Relaxed crystal structures

Mn2AsTe (I4/mmm), relaxed in r2SCAN+rVV10:
{"group": "I4/mmm", "cell": {"a": 4.339, "c": 21.97}, "sites": [["As", "4e", 0, 0, 0.055], ["Mn", "8g", 0, 0.5, 0.1118], ["Te", "4e", 0, 0, 0.3137]]}

KMnTe2 (I-4m2), relaxed in r2SCANh:
{"group": "I-4m2", "cell": {"a": 4.207, "c": 15.513}, "sites": [["K", "2a", 0, 0, 0], ["Mn", "2c", 0, 0.5, 0.25], ["Te", "4e", 0, 0, 0.3583]]}

Mn4SnTe2 (I4/mmm), relaxed in r2SCAN+rVV10:
{"group": "I4/mmm", "cell": {"a": 4.415, "c": 18.433}, "sites": [["Sn", "2a", 0, 0, 0], ["Mn", "8g", 0, 0.5, 0.0886], ["Te", "4e", 0, 0, 0.3243]]}

Mn5GeTe3 (P4/nmm), relaxed in r2SCAN+rVV10:
{"group": "P4/nmm", "origin": 1, "cell": {"a": 4.274, "c": 24.428}, "sites": [["Mn", "2a", 0, 0, 0], ["Mn", "4f", 0, 0, 0.2537], ["Mn", "4f", 0, 0, 0.3736], ["Ge", "2c", 0, 0.5, 0.3137], ["Te", "2c", 0, 0.5, 0.0682], ["Te", "2c", 0, 0.5, 0.8148], ["Te", "2c", 0, 0.5, 0.558]]}
